Relaxed structures from a DFT study of O at the coincidence interface of Ir(111) with O-terminated α-quartz SiO2(0001)

They can include metastable forms and reference structures, such as a clean host or a free molecule. Learned potentials proposed many of the starting structures, and made any amorphous part.

A periodic cell (Ir77O49Si20), relaxed in r2SCAN with the first 25 atoms held:
146
Lattice="9.5154 2.3545 0 -6.7967 7.0634 0 0.8996 0.0481 23.8872" pbc="T T T"
Ir -0.681 1.996 0.01
Ir 1.991 2.03 0.013
Ir 4.711 2.02 0.024
Ir 7.373 2.006 0.012
Ir -2.09 4.313 0.049
Ir -0.788 6.667 0.036
Ir 4.712 6.738 0.035
Ir 0.621 4.396 0.058
Si 3.661 5.939 20.969
Si 1.976 1.242 21.064
Si 6.921 3.018 21.11
Si -1.114 5.531 21.125
O 3.867 4.544 21.793
O -5.101 6.904 21.824
O 6.925 4.425 21.892
O 2.847 6.952 21.947
O -1.066 4.178 21.991
O 1.692 2.418 22.22
O -1.355 6.789 22.16
O 6.952 1.861 22.285
Ir 4.201 4.455 23.779
Ir -5.232 6.776 23.821
Ir 6.935 4.45 23.862
Ir -2.529 6.747 23.866
Ir 2.864 6.812 23.873
Ir 3.333 1.26 2.137
Ir 4.679 3.613 2.122
Ir 7.418 3.616 2.119
Ir -4.821 5.976 2.136
Ir 0.625 5.971 2.128
Ir 1.988 8.324 2.12
Ir 0.623 1.243 2.196
Ir -0.737 3.603 2.206
Ir 1.994 3.612 2.188
Ir -2.112 5.936 2.212
Ir 6.035 5.947 2.173
Ir 3.322 5.963 2.154
Ir -0.741 8.312 2.231
Ir 1.961 0.454 4.379
Ir -2.115 2.817 4.36
Ir 0.606 2.812 4.412
Ir 3.332 2.814 4.371
Ir 6.046 2.815 4.399
Ir 8.766 2.818 4.367
Ir -3.47 5.183 4.391
Ir -0.752 5.183 4.394
Ir 1.982 5.171 4.402
Ir 4.684 5.167 4.384
Ir -2.108 7.533 4.408
Ir 0.615 7.53 4.381
Ir 3.33 7.517 4.403
Ir -0.747 2.043 6.615
Ir 1.982 2.046 6.603
Ir 4.682 2.045 6.625
Ir 7.391 2.049 6.634
Ir -2.116 4.376 6.625
Ir 0.607 4.395 6.603
Ir 3.327 4.397 6.613
Ir 6.034 4.391 6.6
Ir -6.195 6.749 6.605
Ir -3.462 6.741 6.625
Ir -0.747 6.749 6.604
Ir 1.952 6.746 6.619
Ir 4.685 6.743 6.61
Ir 0.583 1.262 8.786
Ir -0.783 3.61 8.811
Ir 7.378 3.586 8.831
Ir 6.075 5.928 8.837
Ir -4.843 5.969 8.764
Ir -2.122 5.978 8.843
Ir 0.612 5.977 8.847
Ir 1.927 8.3 8.832
Ir 3.323 1.265 8.884
Ir 1.948 3.605 8.87
Ir 4.693 3.58 8.858
Ir 3.32 5.928 8.858
Ir -0.78 8.321 8.885
Ir 8.782 2.839 10.917
Ir 4.724 5.174 10.944
Ir 1.864 0.519 10.969
Ir 3.322 2.822 10.994
Ir 0.538 2.864 10.971
Ir -0.782 5.216 10.956
Ir 1.989 5.18 11.002
Ir -3.51 5.262 10.964
Ir -2.151 7.546 11.023
Ir 3.387 7.499 10.959
Ir 0.555 7.491 11.103
Ir -2.099 2.935 11.235
O 7.144 2.283 11.714
O 0.411 0.282 12.692
O 5.95 5.158 12.722
O 4.902 7.569 12.729
O -0.627 2.703 12.795
O 3.421 2.862 12.917
O 2.005 5.087 12.942
O -2.085 7.649 12.959
O 0.667 7.356 13.077
Si -0.185 1.403 13.734
Si 5.525 6.434 13.735
Si 4.345 1.904 13.838
Si 1.049 6.011 13.866
O -0.264 5.174 14.309
O 5.599 2.753 14.369
O 8.16 3.134 14.632
O -2.806 4.779 14.569
O 1.017 1.879 14.675
O 4.424 5.834 14.718
O 3.548 1.402 15.153
O 1.876 6.396 15.2
Si 6.782 2.866 15.441
Si -1.436 5.057 15.401
Si 2.063 1.268 15.738
Si 3.259 5.861 15.827
O -5.046 6.786 16.092
O -1.228 3.765 16.346
O 0.017 8.594 16.343
O 6.555 4.133 16.432
O 3.055 4.37 16.397
O -1.424 6.364 16.366
O 3.646 6.853 17.028
O 1.903 2.11 17.1
Si 7.424 5.168 17.325
Si -0.641 7.458 17.287
Si 4.019 8.357 17.439
Si 2.455 3.524 17.639
O 0.6 6.816 18.11
O 2.768 9.111 18.111
O -1.042 2.059 18.265
O 6.406 6.001 18.251
O -1.725 8.082 18.323
O 1.237 4.309 18.35
O -4.31 5.95 18.533
O 3.65 3.235 18.671
Si 9.207 3.267 19.098
Si 1.226 5.73 19.128
Si -3.522 4.78 19.324
Si 4.457 2.056 19.407
O 2.756 5.944 19.613
O 0.996 1.523 19.822
O -2.213 5.469 19.959
O 8.237 2.717 20.25
O 5.654 2.79 20.178
O 3.489 1.331 20.488
O 0.33 5.732 20.459
O 5.113 6.5 20.515

A slab (Ir78O49Si20), relaxed in r2SCAN with the first 25 atoms held:
147
Lattice="9.5154 2.3545 0 -6.7967 7.0634 0 0 0 35.48" pbc="T T F"
Si 3.661 5.939 15.06
Si 1.976 1.242 15.155
Si 6.921 3.018 15.202
Si -1.114 5.531 15.216
O 3.867 4.544 15.885
O -5.101 6.904 15.916
O 6.925 4.425 15.984
O 2.847 6.952 16.038
O -1.066 4.178 16.082
O 1.692 2.418 16.311
O -1.355 6.789 16.251
O 6.952 1.861 16.377
Ir 4.201 4.455 17.87
Ir -5.232 6.776 17.913
Ir 0.219 2.044 17.989
Ir 2.89 2.078 17.992
Ir 5.61 2.068 18.002
Ir 8.272 2.054 17.991
Ir -3.903 4.432 18.013
Ir -1.19 4.361 18.028
Ir 1.52 4.444 18.036
Ir 6.935 4.45 17.953
Ir -2.529 6.747 17.958
Ir 0.112 6.715 18.015
Ir 2.864 6.812 17.964
O -1.037 1.633 6.498
O 3.729 2.916 6.499
O -4.229 4.864 6.526
O 0.681 6.339 6.508
O -1.399 2.829 7.513
O -4.851 6.013 7.459
O 0.128 7.46 7.521
O 3.145 3.933 7.603
Si -0.586 1.525 8.049
Si 4.142 2.726 8.053
Si -3.878 4.882 8.107
Si 0.964 6.186 8.093
O 0.942 1.607 8.489
O 5.608 3.059 8.577
O -2.444 5.328 8.645
O 2.397 6.426 8.74
O 3.527 1.543 8.958
O 0.176 5.122 9.009
O 8.185 2.905 9.088
O 4.99 6.159 9.125
Si 2.061 1.341 9.614
Si 6.706 2.78 9.724
Si -1.276 5.022 9.711
Si 3.528 6.045 9.82
O -4.83 6.916 10.245
O -1.456 3.534 10.307
O -0.256 8.36 10.316
O 3.3 4.566 10.437
O 1.867 2.394 10.824
O 6.534 3.852 10.93
O -1.367 6.075 10.934
O 3.448 7.107 11.031
Si -2.21 2.787 11.529
Si -5.528 6.186 11.52
Si -0.684 7.406 11.542
Si 2.51 3.679 11.553
O -6.774 7.064 12.049
O 1.282 4.502 12.215
O -3.247 3.759 12.28
O 0.669 7.04 12.353
O -1.776 8.106 12.487
O -1.096 2.329 12.594
O 3.567 3.22 12.68
O -4.461 6.011 12.725
Si -0.341 1.056 13.212
Si 1.255 5.794 13.199
Si -3.582 4.846 13.436
Si 4.417 2.132 13.511
O 2.784 5.936 13.696
O 1.009 1.568 13.916
O -2.246 5.497 14.062
O 8.232 2.718 14.316
O 5.637 2.868 14.254
O 0.322 5.649 14.499
O 3.489 1.397 14.611
O 5.119 6.504 14.637
Ir -1.183 1.296 20.101
Ir 4.237 1.305 20.116
Ir 5.588 3.658 20.106
Ir -3.917 6.013 20.12
Ir 1.524 6.019 20.114
Ir 4.232 6.007 20.132
Ir 2.892 8.371 20.092
Ir 1.533 1.281 20.174
Ir -2.566 3.629 20.154
Ir 0.167 3.639 20.181
Ir 2.902 3.656 20.163
Ir -1.208 5.981 20.189
Ir 0.158 8.355 20.213
Ir 0.166 0.502 22.354
Ir -1.201 2.851 22.353
Ir 1.529 2.852 22.379
Ir 4.241 2.852 22.356
Ir 6.958 2.853 22.385
Ir -2.559 5.212 22.376
Ir 0.159 5.202 22.367
Ir 2.888 5.207 22.367
Ir 5.598 5.2 22.371
Ir -3.915 7.553 22.361
Ir -1.192 7.563 22.391
Ir 1.523 7.557 22.357
Ir 4.244 7.55 22.381
Ir 0.163 2.066 24.605
Ir 2.884 2.066 24.602
Ir 5.603 2.07 24.605
Ir -3.916 4.425 24.61
Ir -1.197 4.418 24.597
Ir 1.525 4.422 24.605
Ir 4.241 4.421 24.6
Ir 6.962 4.418 24.605
Ir -5.287 6.783 24.576
Ir -2.56 6.776 24.609
Ir 0.169 6.774 24.607
Ir 2.896 6.783 24.579
Ir 1.522 9.12 24.582
Ir -1.191 1.3 26.818
Ir 1.525 1.281 26.805
Ir 4.244 1.278 26.796
Ir -2.552 3.644 26.797
Ir 0.16 3.639 26.795
Ir 2.881 3.64 26.808
Ir 5.604 3.64 26.802
Ir -3.905 5.98 26.827
Ir -1.192 5.989 26.798
Ir 1.511 5.99 26.809
Ir 4.238 5.994 26.815
Ir 0.169 8.35 26.817
Ir 2.884 8.35 26.79
Ir 0.159 0.507 28.968
Ir -1.186 2.816 29.048
Ir 1.575 2.826 28.978
Ir 4.246 2.851 28.977
Ir 6.973 2.87 28.976
Ir -2.587 5.228 29.049
Ir 0.197 5.23 29.049
Ir 2.864 5.215 28.975
Ir 5.558 5.181 28.974
Ir -3.909 7.547 28.973
Ir -1.192 7.618 28.974
Ir 1.528 7.553 28.969
Ir 4.249 7.564 28.974
O -1.192 4.423 30.299

A slab (Ir78O49Si20), relaxed in r2SCAN with the first 25 atoms held:
147
Lattice="9.5154 2.3545 0 -6.7967 7.0634 0 0 0 35.48" pbc="T T F"
Si 3.661 5.939 15.06
Si 1.976 1.242 15.155
Si 6.921 3.018 15.202
Si -1.114 5.531 15.216
O 3.867 4.544 15.885
O -5.101 6.904 15.916
O 6.925 4.425 15.984
O 2.847 6.952 16.038
O -1.066 4.178 16.082
O 1.692 2.418 16.311
O -1.355 6.789 16.251
O 6.952 1.861 16.377
Ir 4.201 4.455 17.87
Ir -5.232 6.776 17.913
Ir 0.219 2.044 17.989
Ir 2.89 2.078 17.992
Ir 5.61 2.068 18.002
Ir 8.272 2.054 17.991
Ir -3.903 4.432 18.013
Ir -1.19 4.361 18.028
Ir 1.52 4.444 18.036
Ir 6.935 4.45 17.953
Ir -2.529 6.747 17.958
Ir 0.112 6.715 18.015
Ir 2.864 6.812 17.964
O -1.036 1.633 6.498
O 3.727 2.905 6.499
O -4.244 4.857 6.528
O 0.691 6.355 6.504
O -1.398 2.83 7.511
O -4.868 6.002 7.464
O 0.134 7.47 7.521
O 3.146 3.931 7.597
Si -0.585 1.527 8.049
Si 4.141 2.724 8.053
Si -3.886 4.876 8.108
Si 0.964 6.191 8.09
O 0.943 1.609 8.488
O 5.609 3.058 8.574
O -2.453 5.327 8.643
O 2.396 6.421 8.743
O 3.526 1.546 8.965
O 0.168 5.124 8.996
O 8.186 2.911 9.091
O 4.988 6.15 9.127
Si 2.059 1.34 9.617
Si 6.705 2.783 9.723
Si -1.28 5.024 9.705
Si 3.526 6.04 9.822
O -4.833 6.915 10.245
O -1.456 3.536 10.305
O -0.254 8.363 10.317
O 3.297 4.561 10.437
O 1.862 2.39 10.83
O 6.529 3.856 10.927
O -1.368 6.078 10.927
O 3.449 7.104 11.032
Si -2.209 2.789 11.526
Si -5.529 6.183 11.521
Si -0.686 7.407 11.54
Si 2.507 3.677 11.556
O -6.775 7.06 12.05
O 1.281 4.501 12.217
O -3.245 3.762 12.279
O 0.665 7.039 12.353
O -1.78 8.107 12.484
O -1.096 2.326 12.589
O 3.565 3.22 12.683
O -4.461 6.011 12.726
Si -0.341 1.056 13.212
Si 1.254 5.794 13.2
Si -3.582 4.847 13.436
Si 4.417 2.132 13.512
O 2.784 5.938 13.696
O 1.01 1.568 13.915
O -2.246 5.498 14.062
O 8.233 2.72 14.317
O 5.638 2.865 14.253
O 0.323 5.648 14.501
O 3.489 1.396 14.612
O 5.119 6.503 14.637
Ir -1.187 1.297 20.097
Ir 4.239 1.307 20.117
Ir 5.588 3.657 20.107
Ir -3.913 6.015 20.117
Ir 1.525 6.014 20.11
Ir 4.233 6.007 20.135
Ir 2.894 8.371 20.095
Ir 1.534 1.281 20.177
Ir -2.564 3.629 20.155
Ir 0.167 3.637 20.182
Ir 2.903 3.655 20.164
Ir -1.206 5.981 20.189
Ir 0.159 8.353 20.216
Ir 0.166 0.496 22.353
Ir -1.2 2.847 22.351
Ir 1.531 2.849 22.383
Ir 6.965 2.847 22.384
Ir 4.242 2.85 22.36
Ir -2.559 5.212 22.374
Ir 0.162 5.202 22.365
Ir 2.891 5.213 22.366
Ir 5.599 5.199 22.375
Ir -3.92 7.549 22.361
Ir -1.191 7.561 22.394
Ir 1.528 7.556 22.356
Ir 4.242 7.552 22.381
Ir 0.167 2.065 24.596
Ir 2.885 2.068 24.608
Ir 5.603 2.065 24.61
Ir 8.317 2.074 24.599
Ir -3.913 4.418 24.601
Ir -1.194 4.417 24.602
Ir 1.525 4.416 24.596
Ir 4.246 4.418 24.605
Ir 6.962 4.422 24.596
Ir -5.267 6.776 24.593
Ir -2.552 6.775 24.6
Ir 0.168 6.775 24.598
Ir 2.885 6.768 24.595
Ir -1.187 1.276 26.81
Ir 1.518 1.27 26.822
Ir 4.248 1.276 26.793
Ir -2.555 3.642 26.799
Ir 0.166 3.633 26.798
Ir 2.882 3.636 26.804
Ir 5.605 3.641 26.798
Ir -3.925 5.988 26.817
Ir -1.186 5.99 26.801
Ir 1.531 6.003 26.801
Ir 4.238 6.004 26.831
Ir 0.184 8.342 26.833
Ir 2.886 8.347 26.758
Ir -1.189 2.849 28.973
Ir 4.245 2.85 28.971
Ir 1.519 2.853 28.98
Ir 6.923 2.881 28.971
Ir -2.551 5.209 28.975
Ir 0.169 5.207 28.972
Ir 2.879 5.157 28.97
Ir 5.613 5.216 28.979
Ir 1.495 7.537 29.045
Ir -3.868 7.581 28.968
Ir -1.186 7.551 28.979
Ir 0.162 0.542 29.05
Ir 4.285 7.546 29.051
O 2.888 8.345 30.286

A slab (Ir78O49Si20), relaxed in r2SCAN with the first 25 atoms held:
147
Lattice="9.5154 2.3545 0 -6.7967 7.0634 0 0 0 35.48" pbc="T T F"
Si 3.661 5.939 15.06
Si 1.976 1.242 15.155
Si 6.921 3.018 15.202
Si -1.114 5.531 15.216
O 3.867 4.544 15.885
O -5.101 6.904 15.916
O 6.925 4.425 15.984
O 2.847 6.952 16.038
O -1.066 4.178 16.082
O 1.692 2.418 16.311
O -1.355 6.789 16.251
O 6.952 1.861 16.377
Ir 4.201 4.455 17.87
Ir -5.232 6.776 17.913
Ir 0.219 2.044 17.989
Ir 2.89 2.078 17.992
Ir 5.61 2.068 18.002
Ir 8.272 2.054 17.991
Ir -3.903 4.432 18.013
Ir -1.19 4.361 18.028
Ir 1.52 4.444 18.036
Ir 6.935 4.45 17.953
Ir -2.529 6.747 17.958
Ir 0.112 6.715 18.015
Ir 2.864 6.812 17.964
O -4.755 5.286 6.138
O -1.08 1.681 6.525
O 3.744 2.893 6.481
O -3.8 4.217 6.451
O 0.68 6.333 6.51
O -4.821 5.942 7.455
O 0.136 7.465 7.524
O -1.449 2.854 7.564
O 3.154 3.93 7.563
Si 4.136 2.723 8.042
Si -3.811 4.739 8.026
Si -0.614 1.551 8.072
Si 0.964 6.187 8.095
O 0.919 1.638 8.49
O 5.598 3.052 8.58
O -2.455 5.306 8.651
O 2.41 6.413 8.724
O 3.504 1.544 8.941
O 0.174 5.129 9.016
O 8.175 2.903 9.093
O 4.996 6.121 9.11
Si 2.042 1.343 9.609
Si 6.694 2.776 9.729
Si -1.279 5.018 9.716
Si 3.536 6.029 9.811
O -4.856 6.914 10.219
O -1.449 3.528 10.313
O -0.264 8.355 10.318
O 3.291 4.553 10.425
O 1.862 2.385 10.83
O 6.525 3.852 10.929
O -1.379 6.074 10.933
O 3.461 7.093 11.018
Si -2.208 2.78 11.533
Si -5.527 6.177 11.507
Si -0.688 7.4 11.546
Si 2.508 3.672 11.553
O -6.774 7.045 12.05
O 1.282 4.494 12.217
O -3.242 3.754 12.282
O 0.67 7.03 12.344
O -1.773 8.101 12.495
O -1.093 2.313 12.589
O 3.572 3.216 12.673
O -4.449 6.01 12.703
Si -0.339 1.042 13.212
Si 1.256 5.788 13.199
Si -3.58 4.848 13.432
Si 4.419 2.133 13.514
O 2.785 5.933 13.694
O 1.011 1.559 13.911
O -2.244 5.497 14.059
O 8.231 2.711 14.316
O 5.638 2.872 14.251
O 0.322 5.649 14.497
O 3.489 1.399 14.611
O 5.115 6.51 14.631
Ir -1.186 1.298 20.098
Ir 4.238 1.305 20.116
Ir 5.588 3.658 20.107
Ir -3.913 6.014 20.118
Ir 1.525 6.014 20.11
Ir 4.231 6.008 20.134
Ir 2.893 8.371 20.095
Ir 1.533 1.28 20.176
Ir -2.566 3.629 20.155
Ir 0.167 3.637 20.183
Ir 2.902 3.655 20.164
Ir -1.207 5.981 20.19
Ir 0.159 8.353 20.215
Ir 0.165 0.497 22.354
Ir -1.201 2.848 22.352
Ir 1.53 2.85 22.383
Ir 6.961 2.848 22.383
Ir 4.242 2.85 22.355
Ir -2.56 5.212 22.374
Ir 0.161 5.202 22.366
Ir 2.89 5.209 22.366
Ir 5.598 5.201 22.374
Ir -3.918 7.552 22.36
Ir -1.191 7.562 22.394
Ir 1.528 7.556 22.357
Ir 4.242 7.553 22.382
Ir 0.167 2.065 24.597
Ir 2.885 2.067 24.604
Ir 5.602 2.067 24.607
Ir 8.321 2.071 24.599
Ir -3.915 4.419 24.602
Ir -1.196 4.418 24.601
Ir 1.525 4.419 24.598
Ir 4.244 4.419 24.601
Ir 6.962 4.42 24.597
Ir -5.273 6.773 24.594
Ir -2.557 6.774 24.601
Ir 0.167 6.775 24.6
Ir 2.884 6.775 24.595
Ir -1.195 1.284 26.803
Ir 1.526 1.282 26.811
Ir 4.244 1.28 26.801
Ir -2.555 3.64 26.804
Ir 0.166 3.635 26.804
Ir 2.884 3.637 26.813
Ir 5.601 3.638 26.806
Ir -3.916 5.99 26.811
Ir -1.191 5.991 26.806
Ir 1.527 5.994 26.794
Ir 4.242 5.99 26.821
Ir 0.167 8.346 26.823
Ir 2.884 8.348 26.8
Ir 0.166 0.499 28.976
Ir -1.193 2.849 28.975
Ir 4.246 2.85 28.975
Ir 1.526 2.857 28.982
Ir 6.961 2.857 28.981
Ir -2.551 5.213 28.978
Ir 0.168 5.203 28.975
Ir 2.88 5.206 28.98
Ir 5.611 5.207 28.98
Ir -3.91 7.562 28.978
Ir -1.194 7.557 28.979
Ir 1.531 7.562 28.977
Ir 4.241 7.559 28.981

A slab (Ir78O49Si20), relaxed in r2SCAN with the first 25 atoms held:
147
Lattice="9.5154 2.3545 0 -6.7967 7.0634 0 0 0 35.48" pbc="T T F"
Si 3.661 5.939 15.06
Si 1.976 1.242 15.155
Si 6.921 3.018 15.202
Si -1.114 5.531 15.216
O 3.867 4.544 15.885
O -5.101 6.904 15.916
O 6.925 4.425 15.984
O 2.847 6.952 16.038
O -1.066 4.178 16.082
O 1.692 2.418 16.311
O -1.355 6.789 16.251
O 6.952 1.861 16.377
Ir 4.201 4.455 17.87
Ir -5.232 6.776 17.913
Ir 0.219 2.044 17.989
Ir 2.89 2.078 17.992
Ir 5.61 2.068 18.002
Ir 8.272 2.054 17.991
Ir -3.903 4.432 18.013
Ir -1.19 4.361 18.028
Ir 1.52 4.444 18.036
Ir 6.935 4.45 17.953
Ir -2.529 6.747 17.958
Ir 0.112 6.715 18.015
Ir 2.864 6.812 17.964
O -1.372 2.132 6.097
O -0.648 0.888 6.376
O 3.738 2.887 6.508
O 0.678 6.363 6.499
O -4.301 4.944 6.554
O -1.335 2.737 7.442
O -4.915 6.079 7.521
O 0.109 7.478 7.519
O 3.158 3.924 7.598
Si -0.519 1.373 7.956
Si 4.154 2.722 8.065
Si -3.931 4.939 8.132
Si 0.939 6.199 8.087
O 0.954 1.604 8.516
O 5.626 3.063 8.57
O -2.478 5.352 8.641
O 2.367 6.424 8.752
O 3.543 1.552 8.989
O 0.14 5.121 8.975
O 8.199 2.892 9.074
O 4.962 6.18 9.125
Si 2.074 1.34 9.639
Si 6.723 2.773 9.718
Si -1.302 5.029 9.696
Si 3.504 6.051 9.828
O -1.485 3.537 10.279
O -4.815 6.912 10.262
O -0.252 8.353 10.307
O 3.294 4.568 10.439
O 1.873 2.39 10.848
O 6.55 3.841 10.926
O -1.371 6.075 10.926
O 3.429 7.115 11.036
Si -2.208 2.789 11.517
Si -5.531 6.185 11.532
Si -0.69 7.407 11.538
Si 2.51 3.685 11.565
O 0.024 0.01 12.048
O 1.28 4.509 12.217
O -3.248 3.756 12.274
O 0.659 7.044 12.355
O -1.786 8.115 12.472
O -1.084 2.344 12.578
O 3.571 3.235 12.691
O -4.467 6.003 12.736
Si -0.34 1.07 13.209
Si 1.253 5.8 13.202
Si -3.58 4.838 13.437
Si 4.416 2.134 13.511
O 2.784 5.945 13.694
O 1.01 1.575 13.916
O -2.242 5.492 14.057
O 8.23 2.732 14.309
O 5.639 2.861 14.254
O 0.324 5.652 14.502
O 3.487 1.393 14.605
O 5.123 6.494 14.637
Ir -1.187 1.298 20.098
Ir 4.238 1.305 20.116
Ir 5.588 3.658 20.107
Ir -3.914 6.014 20.118
Ir 1.524 6.014 20.11
Ir 4.231 6.008 20.134
Ir 2.893 8.371 20.095
Ir 1.532 1.28 20.176
Ir -2.566 3.63 20.155
Ir 0.166 3.638 20.183
Ir 2.902 3.655 20.164
Ir -1.207 5.981 20.19
Ir 0.158 8.353 20.215
Ir 0.164 0.497 22.354
Ir -1.202 2.848 22.352
Ir 1.529 2.85 22.383
Ir 6.96 2.849 22.384
Ir 4.241 2.851 22.355
Ir -2.561 5.212 22.374
Ir 0.16 5.203 22.366
Ir 2.889 5.21 22.366
Ir 5.596 5.201 22.375
Ir -3.919 7.552 22.36
Ir -1.192 7.563 22.394
Ir 1.527 7.557 22.357
Ir 4.241 7.553 22.382
Ir 0.165 2.066 24.597
Ir 2.884 2.067 24.604
Ir 5.6 2.068 24.607
Ir 8.32 2.072 24.599
Ir -3.917 4.42 24.602
Ir -1.197 4.418 24.601
Ir 1.523 4.42 24.598
Ir 4.242 4.419 24.601
Ir 6.961 4.42 24.597
Ir -5.275 6.774 24.594
Ir -2.558 6.774 24.601
Ir 0.166 6.776 24.6
Ir 2.883 6.775 24.595
Ir -1.197 1.285 26.803
Ir 1.524 1.282 26.811
Ir 4.242 1.281 26.801
Ir -2.557 3.641 26.805
Ir 0.164 3.636 26.804
Ir 2.882 3.637 26.813
Ir 5.599 3.639 26.806
Ir -3.918 5.99 26.811
Ir -1.192 5.992 26.807
Ir 1.525 5.995 26.795
Ir 4.24 5.991 26.821
Ir 0.165 8.347 26.823
Ir 2.882 8.349 26.8
Ir 0.164 0.5 28.976
Ir -1.195 2.849 28.975
Ir 1.524 2.858 28.982
Ir 4.244 2.851 28.975
Ir 6.959 2.858 28.981
Ir -2.553 5.214 28.978
Ir 0.166 5.204 28.975
Ir 2.878 5.206 28.98
Ir 5.609 5.208 28.98
Ir -3.912 7.562 28.978
Ir -1.196 7.557 28.979
Ir 1.529 7.563 28.977
Ir 4.239 7.56 28.982

A slab (Ir78O49Si20), relaxed in r2SCAN with the first 25 atoms held:
147
Lattice="9.5154 2.3545 0 -6.7967 7.0634 0 0 0 35.48" pbc="T T F"
Si 3.661 5.939 15.06
Si 1.976 1.242 15.155
Si 6.921 3.018 15.202
Si -1.114 5.531 15.216
O 3.867 4.544 15.885
O -5.101 6.904 15.916
O 6.925 4.425 15.984
O 2.847 6.952 16.038
O -1.066 4.178 16.082
O 1.692 2.418 16.311
O -1.355 6.789 16.251
O 6.952 1.861 16.377
Ir 4.201 4.455 17.87
Ir -5.232 6.776 17.913
Ir 0.219 2.044 17.989
Ir 2.89 2.078 17.992
Ir 5.61 2.068 18.002
Ir 8.272 2.054 17.991
Ir -3.903 4.432 18.013
Ir -1.19 4.361 18.028
Ir 1.52 4.444 18.036
Ir 6.935 4.45 17.953
Ir -2.529 6.747 17.958
Ir 0.112 6.715 18.015
Ir 2.864 6.812 17.964
O 3.349 3.251 6.084
O 4.277 2.14 6.334
O -1.023 1.612 6.506
O -4.234 4.867 6.516
O 0.598 6.445 6.545
O -4.866 6.02 7.448
O -1.375 2.825 7.507
O 3.242 3.788 7.455
O 0.062 7.532 7.611
Si 4.251 2.548 7.939
Si -0.568 1.524 8.057
Si -3.897 4.889 8.098
Si 0.917 6.244 8.119
O 0.967 1.61 8.48
O 5.618 3.041 8.595
O -2.464 5.327 8.647
O 2.38 6.428 8.714
O 3.549 1.512 8.956
O 0.154 5.141 9.008
O 8.206 2.92 9.112
O 4.966 6.157 9.104
Si 2.081 1.328 9.61
Si 6.722 2.78 9.739
Si -1.296 5.029 9.714
Si 3.506 6.047 9.804
O -4.833 6.904 10.238
O -1.462 3.539 10.309
O -0.231 8.359 10.332
O 3.275 4.566 10.406
O 1.885 2.379 10.821
O 6.534 3.854 10.937
O -1.383 6.085 10.933
O 3.431 7.106 11.018
Si -2.208 2.79 11.534
Si 2.516 3.675 11.54
Si -5.536 6.18 11.515
Si -0.683 7.404 11.55
O -6.777 7.064 12.045
O 1.287 4.488 12.213
O -3.246 3.761 12.283
O 0.668 7.024 12.355
O -1.773 8.11 12.491
O -1.09 2.332 12.593
O 3.582 3.229 12.664
O -4.469 6.004 12.719
Si -0.341 1.055 13.211
Si 1.257 5.779 13.2
Si -3.584 4.848 13.438
Si 4.418 2.14 13.509
O 2.786 5.929 13.694
O 1.01 1.565 13.914
O -2.247 5.501 14.061
O 8.23 2.718 14.312
O 5.637 2.873 14.254
O 0.324 5.636 14.499
O 3.486 1.405 14.604
O 5.119 6.506 14.638
Ir -1.187 1.298 20.098
Ir 4.237 1.305 20.116
Ir 5.588 3.658 20.107
Ir -3.914 6.014 20.118
Ir 1.524 6.014 20.11
Ir 4.231 6.008 20.134
Ir 2.892 8.371 20.095
Ir 1.532 1.28 20.176
Ir -2.566 3.63 20.155
Ir 0.166 3.638 20.183
Ir 2.902 3.655 20.164
Ir -1.207 5.981 20.19
Ir 0.158 8.353 20.215
Ir 0.164 0.497 22.354
Ir -1.202 2.848 22.352
Ir 6.96 2.849 22.384
Ir 1.529 2.85 22.383
Ir 4.241 2.851 22.355
Ir -2.561 5.212 22.374
Ir 0.16 5.203 22.366
Ir 2.889 5.21 22.366
Ir 5.596 5.201 22.374
Ir -3.919 7.552 22.36
Ir -1.192 7.563 22.394
Ir 1.526 7.557 22.357
Ir 4.24 7.553 22.382
Ir 0.165 2.066 24.597
Ir 2.884 2.067 24.604
Ir 5.6 2.068 24.607
Ir 8.319 2.072 24.6
Ir -3.917 4.42 24.602
Ir -1.198 4.418 24.601
Ir 1.523 4.42 24.598
Ir 4.242 4.42 24.601
Ir 6.96 4.421 24.597
Ir -5.275 6.774 24.594
Ir -2.558 6.774 24.601
Ir 0.166 6.776 24.6
Ir 2.883 6.776 24.595
Ir -1.197 1.285 26.803
Ir 1.523 1.283 26.811
Ir 4.242 1.281 26.801
Ir -2.558 3.641 26.805
Ir 0.164 3.636 26.804
Ir 2.881 3.637 26.813
Ir 5.599 3.639 26.807
Ir -3.918 5.99 26.812
Ir -1.193 5.992 26.807
Ir 1.525 5.995 26.795
Ir 4.239 5.991 26.821
Ir 0.165 8.347 26.823
Ir 2.882 8.349 26.8
Ir 0.164 0.5 28.976
Ir -1.195 2.849 28.975
Ir 1.524 2.858 28.983
Ir 4.244 2.851 28.976
Ir 6.959 2.858 28.981
Ir -2.553 5.214 28.978
Ir 0.166 5.204 28.975
Ir 2.878 5.206 28.98
Ir 5.609 5.208 28.98
Ir -3.912 7.562 28.978
Ir -1.196 7.557 28.98
Ir 1.529 7.563 28.977
Ir 4.238 7.56 28.982
